Relaxed surfaces of CaO3 (Aea2)

Miller indices refer to the conventional cell with roughly a = 5.6 Å, b = 6.0 Å, c = 5.6 Å. A slab's termination, or an adsorbate's site, needn't be the most stable one. Unless it was free, the lattice is the bulk crystal's, which may come from another functional.

A (113) slab (14 Ca and 42 O atoms), relaxed in r2SCAN with the first 21 atoms held:
56
Lattice="7.0068 0 0 -1.9284 8.0773 0 0 0 27.2554" pbc="T T F"
O 2.618 2.028 11.677
O 2.186 4.311 11.727
Ca 4.958 1.799 11.932
Ca 3.994 5.838 11.932
O 2.427 7.592 12.177
O 0.306 0.381 12.62
O -0.658 4.419 12.62
O 5.015 3.953 12.931
O -0.255 1.44 13.431
O 5.256 7.234 13.381
Ca 1.553 2.967 13.636
Ca 0.589 7.005 13.636
O -0.014 4.721 13.88
O 3.908 1.548 14.324
O 2.944 5.587 14.324
O 2.574 1.082 14.635
O 2.815 4.363 15.084
O 2.383 6.647 15.134
Ca 6.119 0.096 15.339
Ca 5.155 4.135 15.339
O 4.552 1.85 15.584
O 2.565 1.014 7.526
O 0.508 7.894 8.214
O 2.039 2.034 8.292
Ca 3.657 3.658 8.737
Ca 2.703 7.279 8.722
O 2.204 5.213 8.79
O 6.106 2.113 9.157
O 5.161 6.201 9.168
O 4.793 1.613 9.472
O 5.179 4.973 9.93
O 4.606 7.219 10.038
Ca 0.524 4.724 10.115
Ca 1.302 0.677 10.175
O -0.256 2.435 10.417
O 2.757 3.254 10.935
O 1.739 7.385 10.926
O 0.429 6.864 11.215
O 0.578 2.749 16.037
O -0.404 6.736 16.053
O 5.244 6.302 16.298
O 0.349 1.498 16.698
O -0.017 3.777 16.862
Ca 1.807 5.285 17.025
Ca 2.665 1.318 17.176
O 0.201 7.011 17.338
O 4.358 3.897 17.803
O 3.228 7.876 17.772
O 3.006 3.525 18.021
O 3.03 6.627 18.434
O 4.498 0.831 18.471
Ca 5.253 6.471 18.637
Ca 6.22 2.312 18.66
O 5.031 4.237 19.055
O 1.313 1.483 19.28
O 0.387 0.515 19.5

A (213) slab (14 Ca and 42 O atoms), relaxed in r2SCAN with the first 22 atoms held:
56
Lattice="7.0068 0 0 -2.8352 9.1101 0 0 0 24.9824" pbc="T T F"
Ca -0.515 8.105 10.676
O 3.144 3.839 11.05
O 0.747 6.136 11.092
O 1.073 1.705 11.286
O 0.512 0.373 11.362
O 5.122 2.671 11.404
Ca 3.087 6.182 11.431
O 1.84 8.893 12.041
Ca -0.318 4.26 12.186
O 0.944 2.291 12.602
O 0.506 9.104 12.56
O -1.565 6.97 12.796
Ca 3.284 2.338 12.941
O 4.881 5.639 12.873
O 2.484 7.936 12.915
O 2.037 5.048 13.551
Ca -0.12 0.416 13.696
O 0.703 5.26 14.07
O -1.694 7.557 14.112
O 5.639 3.126 14.307
O 5.079 1.794 14.383
O 2.681 4.092 14.425
O -0.149 2.326 7.509
O 5.551 2.451 7.987
O 3.135 4.664 8.017
Ca 2.188 6.554 7.988
O 3.609 0.156 8.247
O 0.546 1.455 8.344
O 0.363 7.926 8.43
Ca 5.23 4.66 8.514
Ca 2.213 2.939 9.069
O 4.348 7.452 9.055
O 3.405 0.843 9.501
O 3.052 7.753 9.641
O 0.288 4.244 9.789
O 0.807 5.588 9.751
Ca 5.753 0.969 9.869
O 4.957 6.482 9.937
O 4.476 3.632 10.547
Ca 0.707 7.564 14.449
O 2.265 1.28 15.05
Ca 4.252 5.744 15.228
O 0.907 1.446 15.505
O 5.508 3.705 15.64
O 2.845 0.19 15.782
O 2.569 7.257 15.873
O 3.152 8.562 15.883
Ca 0.848 3.765 15.96
Ca 4.285 1.782 16.648
O -0.316 6.466 16.612
O -1.647 6.765 17.026
O 5.797 0.119 17.181
Ca -1.796 9.05 17.303
O 2.501 2.991 17.405
O 0.23 5.485 17.354
O 2.386 1.749 18.032

A (131) slab (12 Ca and 36 O atoms), relaxed in r2SCAN with the first 19 atoms held:
48
Lattice="7.0068 0 0 2.323 7.6181 0 0 0 26.1352" pbc="T T F"
O 5.476 4.677 11.122
O 2.981 1.354 11.4
O 4.143 5.163 11.4
O 3.498 4.172 12.234
Ca 5.336 2.604 12.361
Ca 6.498 6.413 12.361
O 7.676 2.934 12.452
O 3.542 1.103 12.71
O 3.036 7.484 12.929
O 6.386 0.353 13.207
O 7.547 4.162 13.207
O 8.065 6.979 14.04
Ca 1.734 1.603 14.168
Ca 2.895 5.412 14.168
O 5.236 5.742 14.258
O 8.108 3.911 14.516
O 5.279 2.674 14.735
O 3.945 3.16 15.013
O 5.107 6.969 15.013
O 5.624 6.73 7.68
O 4.323 7.14 7.841
O 3.648 6.234 8.62
Ca 5.306 4.517 8.822
Ca 4.235 0.96 8.883
O 7.665 4.875 8.911
O 3.77 3.018 9.012
O 0.841 1.81 9.364
O 6.516 2.207 9.532
O 7.674 6.084 9.571
Ca 2.077 3.562 10.342
O 5.897 1.281 10.476
Ca 3.053 7.411 10.566
O 3.06 0.107 10.679
O 8.282 5.887 10.865
Ca 5.197 0.602 15.878
O 3.317 2.166 15.858
Ca 6.286 4.424 16.046
O 0.502 0.906 16.106
O 5.74 6.757 16.305
O 2.663 5.507 16.4
O 8.463 6.096 16.984
O 7.492 1.988 17.092
Ca 2.57 3.499 17.714
O 4.738 4.154 17.744
O 7.798 5.053 17.694
Ca 3.86 6.925 17.654
O 1.317 1.576 18.198
O 4.103 4.892 18.76

A (111) slab (8 Ca and 24 O atoms), relaxed in r2SCAN with the first 13 atoms held:
32
Lattice="4.1353 0 0 0.3343 6.9988 0 0 0 27.2014" pbc="T T F"
O 3.35 2.077 11.257
O 1.449 5.576 11.257
O 0.454 2.663 11.72
O 3.279 0.745 11.817
O 1.379 5.451 12.696
Ca 1.237 0.786 13.029
Ca 3.472 4.285 13.029
O 2.354 2.529 14.172
O 1.115 3.149 14.588
O 3.35 6.648 14.588
O 0.119 0.235 15.051
O 3.279 5.317 15.149
O 1.044 3.024 16.028
O 2.588 0.329 7.532
O 1.502 0.916 7.909
O 3.742 4.384 7.962
O 0.709 5.023 8.479
O 3.618 3.152 8.557
O 1.394 0.873 9.373
Ca 1.577 3.209 9.709
Ca 3.82 6.729 9.688
O 2.693 4.975 10.836
Ca 3.14 1.777 16.307
Ca 1.185 5.426 16.542
O 1.664 0.37 17.564
O 0.214 0.388 17.832
O 3.267 2.886 18.428
O 3.476 4.31 18.351
O 0.711 4.535 18.769
Ca 1.238 2.087 19.124
Ca 3.98 6.455 19.874
O 1.567 0.31 20.398

A (013) slab (24 Ca and 72 O atoms), relaxed in r2SCAN with the first 34 atoms held:
96
Lattice="9.5411 0 0 0 11.3128 0 0 0 25.7386" pbc="T T F"
O 3.11 2.082 11.083
O 3.11 7.738 11.083
O 7.121 0 11.414
O 7.121 5.656 11.414
Ca 7.068 2.828 11.586
O 4.813 3.575 11.606
Ca 7.068 8.485 11.586
O 4.813 9.231 11.606
O 6.016 0.746 11.976
O 6.016 6.403 11.976
O 0.485 2.828 12.307
O 0.485 8.485 12.307
Ca 0.433 0 12.479
O 7.719 4.91 12.5
Ca 0.433 5.656 12.479
O 7.719 10.566 12.5
O 8.922 2.082 12.869
O 8.922 7.738 12.869
O 3.391 0 13.201
O 3.391 5.656 13.201
Ca 3.338 2.828 13.372
O 1.084 3.575 13.393
Ca 3.338 8.485 13.372
O 1.084 9.231 13.393
O 2.286 0.746 13.763
O 2.286 6.403 13.763
O 6.297 2.828 14.094
O 6.297 8.485 14.094
Ca 6.244 0 14.265
O 3.99 4.91 14.286
Ca 6.244 5.656 14.265
O 3.99 10.566 14.286
O 5.192 2.082 14.656
O 5.192 7.738 14.656
O 1.429 8.885 7.541
O 5.419 5.475 7.896
O 5.424 11.024 7.916
O 2.677 8.772 7.985
Ca 4.688 2.806 8.105
O 2.628 3.124 8.094
O 4.3 0.523 8.245
Ca 4.911 8.608 8.224
O 4.451 6.417 8.332
O 7.928 2.752 8.665
O 8.015 8.539 8.697
Ca 7.92 0.028 9.082
O 5.732 4.659 9.065
Ca 7.79 5.596 9.057
O 6.819 2.031 9.246
O 6.906 7.741 9.179
O 5.85 10.418 9.183
O 1.264 5.687 9.613
O 1.322 11.289 9.609
Ca 1.32 2.896 9.739
O 8.533 3.518 9.742
Ca 1.225 8.445 9.799
O 8.546 9.244 9.844
O 0.262 0.777 10.182
O 0.124 6.393 10.177
O 4.225 2.804 10.537
O 4.196 8.507 10.527
Ca 4.134 0.01 10.629
Ca 4.135 5.63 10.6
O 1.88 4.984 10.717
O 1.892 10.533 10.698
O 9.26 5.479 15.041
O 9.259 11.215 15.032
O 6.86 9.291 15.141
O 6.895 3.574 15.158
Ca 9.117 8.49 15.22
Ca 9.156 2.789 15.318
O 8.17 6.354 15.389
O 8.126 0.606 15.572
O 2.605 2.866 15.878
O 2.565 8.428 15.879
Ca 2.556 5.659 16.061
O 0.346 10.518 16.141
Ca 2.574 11.312 16.06
O 0.242 4.924 16.277
O 1.563 2.076 16.411
O 1.468 7.698 16.421
O 5.61 5.794 16.791
O 5.42 0.144 16.896
O 3.268 3.595 16.882
O 3.226 9.186 16.856
Ca 5.554 2.94 17.024
Ca 5.532 8.382 16.955
O 4.334 0.923 17.282
O 4.412 6.401 17.287
O 7.817 8.365 17.548
O 8.007 2.594 17.607
Ca 8.04 10.586 17.635
Ca 8.211 6.248 17.662
O 6.276 5.042 17.835
O 5.755 10.526 17.883
O 7.234 1.571 17.979

A (131) slab (12 Ca and 36 O atoms), relaxed in r2SCAN with the first 18 atoms held:
48
Lattice="7.0068 0 0 2.323 7.6181 0 0 0 25.6389" pbc="T T F"
O 8.305 5.914 10.904
O 5.476 4.677 11.122
O 2.981 1.354 11.4
O 4.143 5.163 11.4
O 3.498 4.172 12.234
Ca 5.336 2.604 12.361
Ca 6.498 6.413 12.361
O 7.676 2.934 12.452
O 3.542 1.103 12.71
O 3.036 7.484 12.929
O 6.386 0.353 13.207
O 7.547 4.162 13.207
O 8.065 6.979 14.04
Ca 1.734 1.603 14.168
Ca 2.895 5.412 14.168
O 5.236 5.742 14.258
O 8.108 3.911 14.516
O 5.279 2.674 14.735
O 5.691 6.634 7.621
O 4.289 2.807 7.843
O 4.399 7.078 7.834
O 3.747 6.193 8.66
Ca 4.351 0.771 8.804
Ca 5.459 4.522 8.752
O 7.761 4.878 8.929
O 3.773 2.958 9.161
O 0.879 1.835 9.413
O 6.555 2.234 9.574
O 7.735 6.112 9.583
O 5.915 1.282 10.469
Ca 1.967 3.595 10.489
Ca 3.092 7.4 10.563
O 3.1 0.125 10.659
O 3.925 3.1 14.976
O 5.094 6.963 15.015
O 3.341 2.104 15.847
Ca 5.29 0.621 15.881
O 0.576 0.907 16.145
Ca 6.163 4.427 16.212
O 5.882 6.803 16.222
O 2.465 5.625 16.371
O 0.629 1.951 17.168
O 8.426 6.141 17.213
Ca 2.664 3.524 17.579
Ca 4.019 6.79 17.556
O 4.537 4.62 17.708
O 7.81 5.035 17.835
O 1.537 1.514 18.191

A (104) slab (16 Ca and 48 O atoms), relaxed in r2SCAN with the first 24 atoms held:
64
Lattice="6.08 0 0 3.04 11.655 0 0 0 25.5831" pbc="T T F"
O 5.189 5.997 10.911
O 3.04 9.674 10.935
Ca 6.08 9.63 11.109
O 6.971 7.446 11.27
O 3.04 0.764 11.615
O 3.931 8.742 11.592
Ca 6.08 0.721 11.789
O 8.229 10.191 11.951
O 6.08 3.509 12.295
O 5.189 11.487 12.272
Ca 3.04 3.466 12.47
O 3.931 1.281 12.631
O 0.891 2.577 12.952
O 3.04 6.254 12.976
Ca 6.08 6.211 13.15
O 5.189 4.026 13.311
O 2.149 5.322 13.632
O 6.08 8.999 13.656
Ca 3.04 8.956 13.83
O 3.931 6.771 13.991
O 6.08 0.089 14.336
O 6.971 8.068 14.313
Ca 3.04 0.046 14.51
O 5.189 9.516 14.672
O 5.661 3.918 7.513
O 3.193 7.945 7.623
O 5.704 5.265 7.747
Ca 6.086 7.378 7.904
O 5.97 10.516 8.127
O 2.219 7.068 8.176
O 6.871 9.498 8.619
Ca 3.05 10.215 8.62
O 4.126 8.23 8.717
O 5.991 1.226 8.802
Ca 3.042 1.435 9.243
O 5.186 10.962 9.261
O 3.084 4.048 9.523
O 5.095 0.387 9.58
Ca 6.056 4.107 9.73
O 0.802 1.853 9.752
O 3.978 3.191 10.289
O 6.11 6.895 10.256
Ca 3.042 6.82 10.411
O 2.167 4.616 10.489
O 3.101 2.912 15.04
O 8.236 10.815 14.993
O 0.921 0.561 15.296
Ca 6.106 2.767 15.61
O 3.88 1.891 15.705
O 6.067 5.62 15.744
Ca 3.027 5.662 15.88
O 2.253 3.499 16.048
O 5.144 4.775 16.387
O 3.017 8.378 16.364
Ca 6.061 8.376 16.623
O 6.958 6.203 16.672
O 3.924 7.493 16.978
O 5.975 11.157 17.076
O 8.235 8.961 17.292
Ca 2.97 11.247 17.294
O 0.53 1.698 17.597
O 5.064 10.224 17.638
Ca 2.631 1.913 17.751
O 3.83 0.001 18.073

A (013) slab (12 Ca and 36 O atoms), relaxed in r2SCAN with the first 18 atoms held:
48
Lattice="5.6564 0 0 0 9.5411 0 0 0 25.4072" pbc="T T F"
O 3.575 6.84 10.751
O 0 1.309 11.083
Ca 2.828 1.256 11.254
O 2.082 8.543 11.275
O 4.91 0.204 11.645
O 2.828 4.215 11.976
Ca 0 4.162 12.148
O 0.746 1.907 12.168
O 3.575 3.11 12.538
O 0 7.121 12.869
Ca 2.828 7.068 13.041
O 2.082 4.813 13.061
O 4.91 6.016 13.431
O 2.828 0.485 13.763
Ca 0 0.433 13.934
O 0.746 7.719 13.955
O 3.575 8.922 14.324
O 0 3.391 14.656
O 0.233 9.174 7.56
O 2.501 6.383 7.788
Ca 2.745 8.462 7.778
O 5.012 8.127 7.897
O 2.858 2.14 8.346
Ca 0.002 2.041 8.747
O 0.942 9.518 8.788
O 3.597 1.033 8.906
O 0.027 5.045 9.297
O 2.107 2.735 9.437
Ca 2.791 5.041 9.407
O 4.902 3.948 9.831
Ca 0.006 7.854 10.249
O 2.849 7.953 10.208
O 0.728 5.621 10.418
O 2.077 1.076 14.837
Ca 2.83 3.359 14.921
O 4.921 2.268 15.186
O 2.808 6.298 15.534
Ca 0.002 6.294 15.715
O 0.694 4 15.771
O 3.601 5.257 16.065
O 2.082 6.953 16.546
O 5.573 9.193 16.503
Ca 2.849 9.184 16.641
O 4.834 8.07 16.946
O 2.56 2.493 17.23
Ca 0.144 2.269 17.324
O 0.768 0.131 17.553
O 3.559 1.646 17.69

A (100) slab (6 Ca and 18 O atoms), relaxed in r2SCAN+rVV10:
24
Lattice="4.1243 0 0 -0.3594 4.1086 0 0 0 30.4938" pbc="T T F"
O 0.856 4.023 7.571
O 3.699 3.972 8.214
Ca 1.861 2.074 8.302
O 3.909 1.12 8.95
O 1.669 3.156 10.332
Ca 4.115 0.011 11.029
O 1.76 1.914 11.071
O 3.013 1.95 11.789
O 0.747 4.006 13.104
Ca 1.871 2.059 13.845
O 3.629 3.977 13.846
O 3.91 1.111 14.583
O 1.668 3.165 15.911
Ca 4.113 0.005 16.648
O 1.746 1.923 16.648
O 2.989 1.952 17.389
O 0.771 4.004 18.705
O 3.642 3.968 19.423
Ca 1.874 2.065 19.465
O 3.911 1.102 20.162
O 1.668 3.175 21.544
Ca 4.103 0.019 22.192
O 1.817 1.917 22.28
O 3.098 1.969 22.923

A (010) slab (8 Ca and 24 O atoms), relaxed in r2SCAN+rVV10:
32
Lattice="5.5726 0 0 0 5.6014 0 0 0 25.9408" pbc="T T F"
O 0.762 3.534 7.57
O 3.548 4.868 7.57
O 2.662 0.112 8.311
O 5.448 2.689 8.311
Ca 2.811 2.841 8.453
Ca 0.025 5.561 8.453
O 3.485 0.782 9.328
O 0.699 2.019 9.328
O 3.432 3.562 10.567
O 0.645 4.84 10.567
Ca 2.755 0.026 11.44
Ca 5.541 2.774 11.44
O 2.573 2.81 11.461
O 5.359 5.592 11.461
O 0.651 0.721 12.358
O 3.438 2.08 12.358
O 0.651 3.522 13.583
O 3.438 4.88 13.583
O 2.573 0.01 14.48
Ca 2.755 2.827 14.501
O 5.359 2.791 14.48
Ca 5.541 5.575 14.501
O 3.432 0.761 15.374
O 0.645 2.039 15.374
O 3.485 3.583 16.613
O 0.699 4.82 16.613
Ca 2.811 0.04 17.487
Ca 0.025 2.76 17.487
O 2.662 2.913 17.63
O 5.448 5.489 17.63
O 0.762 0.733 18.371
O 3.548 2.067 18.371

A (100) slab (8 Ca and 24 O atoms), relaxed in r2SCAN+rVV10 with the first 10 atoms held:
32
Lattice="4.1243 0 0 -0.3594 4.1086 0 0 0 36.0952" pbc="T T F"
O 3.925 1.114 14.582
O 1.684 3.169 15.912
Ca 0.005 0.006 16.647
O 1.764 1.925 16.647
O 3.01 1.953 17.382
O 0.768 4.008 18.713
Ca 1.888 2.06 19.448
O 3.646 3.979 19.448
O 3.925 1.114 20.183
O 1.684 3.169 21.513
O 0.869 4.026 7.57
O 3.714 3.974 8.215
Ca 1.874 2.077 8.301
O 3.923 1.124 8.948
O 1.684 3.158 10.331
Ca 0.006 0.012 11.028
O 1.774 1.916 11.07
O 3.027 1.952 11.788
O 0.762 4.01 13.103
Ca 1.886 2.062 13.846
O 3.644 3.98 13.845
Ca 0.004 0.007 22.249
O 1.762 1.925 22.25
O 3.004 1.955 22.992
O 0.786 4.007 24.307
O 3.656 3.971 25.026
Ca 1.888 2.067 25.067
O 3.926 1.104 25.764
O 1.681 3.178 27.147
Ca 4.116 0.023 27.794
O 1.831 1.92 27.881
O 3.111 1.972 28.526
